Relaxed structures: Fddd TiSi2(111) on P41212 TeO2(101)

4 cells of TiSi2(111) on 2 of TeO2(101), with [10-1] along [010]; the film is strained by −1.8% and −3.0% in the plane and +1.2% along its normal. The learned potential PET-MAD placed the film on the substrate, for up to three pairs of terminations. DFT then relaxed up to 6 Å on each side of the interface, with the rest of the substrate held and the rest of the film rigid, and the same atoms of each slab alone.

The interface (80 O, 64 Si, 40 Te and 32 Ti atoms), relaxed in r2SCAN+rVV10:
216
Lattice="4.7759 0 0 0 17.9522 0 0 0 48" pbc="T T F"
O 3.868 0.232 6.501
O 3.868 9.208 6.501
Te 4.733 7.467 6.602
Te 4.733 16.443 6.602
O 0.721 5.413 6.744
O 0.721 14.389 6.744
O 4.028 2.971 7.002
O 4.028 11.947 7.002
Te 2.676 1.696 7.331
Te 2.676 10.672 7.331
O 3.372 6.709 7.681
O 3.372 15.685 7.681
O 1.035 8.15 8.09
O 1.035 17.126 8.09
Te 0.17 4.393 8.226
Te 0.17 13.369 8.226
O 1.564 3.124 8.482
O 1.564 12.101 8.482
O 3.112 1.051 9.069
O 3.112 10.027 9.069
O 1.621 5.573 9.373
Te 2.272 7.318 9.364
O 1.621 14.549 9.373
Te 2.272 16.294 9.364
Te 4.685 1.395 10.513
Te 4.685 10.371 10.513
O 4.13 3.183 10.725
O 0.658 7.744 10.674
O 4.13 12.16 10.725
O 0.658 16.72 10.674
O 3.628 5.796 11.232
O 3.628 14.772 11.232
Te 2.497 4.29 11.534
Te 2.497 13.266 11.534
O 3.543 0.507 11.737
O 3.543 9.484 11.737
O 1.155 1.86 12.157
O 1.155 10.836 12.157
Te 0.109 7.053 12.36
Te 0.109 16.029 12.36
O 1.233 5.567 12.647
O 1.233 14.544 12.647
O 3.044 3.693 13.236
O 1.731 8.14 13.171
O 3.044 12.669 13.236
O 1.731 17.116 13.171
Te 2.279 0.957 13.371
Te 2.279 9.933 13.371
Te 4.667 3.952 14.567
Te 4.667 12.928 14.567
O 0.656 1.215 14.702
O 0.656 10.191 14.702
O 4.119 5.744 14.767
O 4.119 14.72 14.767
O 3.62 8.317 15.291
O 3.62 17.293 15.291
Te 2.497 6.831 15.578
Te 2.497 15.807 15.578
O 3.543 3.049 15.781
O 3.543 12.025 15.781
O 1.155 4.401 16.201
O 1.155 13.377 16.201
Te 0.109 0.618 16.404
Te 0.109 9.594 16.404
O 1.233 8.109 16.691
O 1.233 17.085 16.691
O 1.731 1.705 17.214
O 1.731 10.681 17.214
O 3.044 6.234 17.28
O 3.044 15.21 17.28
Te 2.279 3.498 17.415
Te 2.279 12.474 17.415
Te 4.667 6.493 18.61
Te 4.667 15.469 18.61
O 0.656 3.756 18.746
O 0.656 12.732 18.746
O 4.119 8.285 18.811
O 4.119 17.261 18.811
O 3.62 1.882 19.334
O 3.62 10.858 19.334
Te 2.497 0.396 19.621
Te 2.497 9.372 19.621
O 3.543 5.59 19.825
O 3.543 14.566 19.825
O 1.155 6.942 20.244
O 1.155 15.918 20.244
Te 0.078 3.163 20.439
Te 0.119 12.145 20.468
O 1.243 1.724 20.8
O 1.239 10.652 20.756
O 1.63 4.307 21.24
O 3.055 8.739 21.305
O 1.727 13.262 21.318
O 3.048 17.796 21.328
Te 2.293 6.042 21.432
Te 2.347 15.055 21.452
Te 4.605 9.112 22.668
O 4.004 10.869 22.809
O 0.751 6.478 22.944
Te 0.203 17.941 22.853
O 0.901 15.371 22.956
O 3.642 4.464 23.074
O 4.174 1.791 23.157
O 3.671 13.517 23.444
Te 2.442 2.502 23.489
O 3.401 8.146 23.836
Te 2.464 12.144 23.788
O 1.66 0.804 24.012
Te 4.45 5.679 24.233
O 4.143 17.073 24.229
O 0.988 9.633 24.387
Te 0.263 14.902 24.679
O 1.014 4.379 24.767
O 1.323 13.3 24.943
O 2.905 2.968 25.369
O 3.225 11.333 25.438
Te 2.237 8.816 25.529
O 1.782 15.898 25.561
O 1.215 7.12 25.744
Si 1.845 3.994 26.15
Te 4.228 0.338 27.002
Si 3.402 11.519 27.118
Si 2.135 15.812 27.169
Si 0.35 7.025 27.254
Si 0.921 2.348 27.709
Si 3.39 5.371 28.017
Si 2.063 9.797 28.153
Si 0.787 14.209 28.193
Ti 1.016 4.72 28.413
Ti 1.988 0.143 28.45
Ti 4.474 9.186 28.46
Ti 3.197 13.657 28.482
Ti 3.366 2.885 29.205
Ti 0.917 11.879 29.225
Ti 4.436 16.374 29.165
Ti 2.15 7.387 29.28
Si 4.539 6.785 29.768
Si 3.316 11.269 29.782
Si 2.054 15.738 29.77
Si 0.969 2.236 29.953
Si 3.321 0.515 30.562
Si 2.196 4.973 30.598
Si 0.969 9.482 30.612
Si 4.514 13.97 30.606
Si 4.563 4.404 30.912
Si 3.361 8.919 30.918
Si 2.122 13.385 30.928
Si 0.909 17.835 30.905
Si 1.039 7.148 31.844
Si 4.606 11.642 31.842
Si 3.399 16.132 31.834
Si 2.248 2.675 31.892
Ti 4.607 1.997 32.215
Ti 3.429 6.493 32.185
Ti 2.223 10.982 32.195
Ti 1.012 15.46 32.206
Ti 2.251 0.257 33.095
Ti 1.057 4.745 33.095
Ti 4.639 9.233 33.095
Ti 3.445 13.721 33.095
Si 3.442 4.097 33.448
Si 2.248 8.585 33.448
Si 1.054 13.073 33.448
Si 4.636 17.561 33.448
Si 1.082 2.333 34.368
Si 4.664 6.821 34.368
Si 3.47 11.309 34.368
Si 2.276 15.797 34.368
Si 3.484 1.785 34.673
Si 2.29 6.273 34.673
Si 1.096 10.761 34.673
Si 4.678 15.249 34.673
Si 1.124 0.015 35.585
Si 4.706 4.503 35.585
Si 3.512 8.991 35.585
Si 2.318 13.479 35.585
Ti 2.32 3.862 35.946
Ti 1.126 8.35 35.946
Ti 4.708 12.838 35.946
Ti 3.514 17.326 35.946
Ti 4.737 2.104 36.827
Ti 3.543 6.592 36.827
Ti 2.349 11.08 36.827
Ti 1.155 15.568 36.827
Si 2.331 1.43 37.171
Si 1.137 5.918 37.171
Si 4.719 10.406 37.171
Si 3.525 14.894 37.171
Si 3.598 4.194 38.121
Si 2.404 8.682 38.121
Si 1.21 13.17 38.121
Si 0.016 17.658 38.121
Si 1.213 3.619 38.427
Si 0.019 8.107 38.427
Si 3.601 12.595 38.427
Si 2.407 17.083 38.427
Si 3.636 1.87 39.166
Si 2.442 6.359 39.166
Si 1.248 10.847 39.166
Si 0.054 15.335 39.166
Ti 1.26 1.215 39.773
Ti 0.066 5.703 39.773
Ti 3.648 10.191 39.773
Ti 2.454 14.679 39.773
Ti 2.514 3.928 40.549
Ti 1.32 8.416 40.549
Ti 0.126 12.904 40.549
Ti 3.708 17.392 40.549
Si 0.165 3.404 40.946
Si 3.747 7.892 40.946
Si 2.553 12.38 40.946
Si 1.359 16.868 40.946
Si 3.401 1.706 41.52
Si 2.207 6.194 41.52
Si 1.013 10.682 41.52
Si 4.595 15.17 41.52

The strained slab of Fddd TiSi2(111) alone (64 Si and 32 Ti atoms), relaxed in r2SCAN+rVV10:
96
Lattice="4.7759 0 0 0 17.9522 0 0 0 28" pbc="T T F"
Si 1.518 3.007 6.939
Si 0.325 7.495 6.939
Si 3.906 11.982 6.939
Si 2.713 16.471 6.939
Si 4.743 1.332 7.586
Si 3.549 5.821 7.586
Si 2.355 10.308 7.586
Si 1.161 14.796 7.586
Ti 2.392 0.772 7.948
Ti 1.198 5.26 7.948
Ti 0.004 9.748 7.948
Ti 3.586 14.236 7.948
Ti 3.65 3.494 8.714
Ti 2.456 7.982 8.714
Ti 1.262 12.47 8.714
Ti 0.068 16.958 8.714
Si 1.263 2.873 9.306
Si 0.069 7.361 9.305
Si 3.651 11.849 9.306
Si 2.457 16.337 9.306
Si 3.7 1.094 10.081
Si 2.506 5.582 10.081
Si 1.311 10.07 10.081
Si 0.117 14.558 10.081
Si 1.298 0.521 10.399
Si 0.104 5.009 10.399
Si 3.686 9.497 10.399
Si 2.492 13.985 10.399
Si 2.571 3.259 11.339
Si 1.377 7.747 11.339
Si 0.183 12.235 11.339
Si 3.765 16.723 11.339
Ti 0.175 2.588 11.678
Ti 3.756 7.076 11.678
Ti 2.562 11.564 11.678
Ti 1.368 16.052 11.678
Ti 2.59 0.849 12.579
Ti 1.396 5.337 12.579
Ti 0.202 9.825 12.579
Ti 3.784 14.313 12.579
Si 0.199 0.201 12.933
Si 3.781 4.689 12.933
Si 2.587 9.177 12.933
Si 1.393 13.665 12.933
Si 1.421 2.925 13.853
Si 0.227 7.413 13.853
Si 3.809 11.901 13.853
Si 2.615 16.389 13.853
Si 3.823 2.377 14.157
Si 2.629 6.865 14.157
Si 1.435 11.353 14.157
Si 0.241 15.841 14.157
Si 1.463 0.607 15.07
Si 0.269 5.095 15.07
Si 3.851 9.583 15.07
Si 2.657 14.071 15.07
Ti 2.659 4.454 15.43
Ti 1.465 8.942 15.43
Ti 0.271 13.43 15.43
Ti 3.853 17.918 15.43
Ti 0.3 2.696 16.311
Ti 3.882 7.184 16.311
Ti 2.688 11.672 16.311
Ti 1.494 16.16 16.311
Si 2.67 2.022 16.655
Si 1.476 6.51 16.655
Si 0.282 10.998 16.655
Si 3.864 15.486 16.655
Si 0.355 0.298 17.606
Si 3.937 4.786 17.606
Si 2.743 9.274 17.606
Si 1.549 13.762 17.606
Si 1.552 4.211 17.912
Si 0.358 8.699 17.912
Si 3.94 13.187 17.912
Si 2.746 17.675 17.912
Si 3.975 2.462 18.651
Si 2.781 6.95 18.651
Si 1.587 11.439 18.651
Si 0.393 15.927 18.651
Ti 1.599 1.807 19.257
Ti 0.405 6.295 19.257
Ti 3.987 10.783 19.257
Ti 2.793 15.271 19.257
Ti 4.047 0.032 20.033
Ti 2.853 4.52 20.033
Ti 1.659 9.008 20.033
Ti 0.465 13.496 20.033
Si 0.503 3.996 20.43
Si 4.085 8.484 20.43
Si 2.892 12.972 20.43
Si 1.698 17.46 20.43
Si 3.74 2.298 21.004
Si 2.546 6.786 21.004
Si 1.351 11.274 21.004
Si 0.158 15.762 21.004
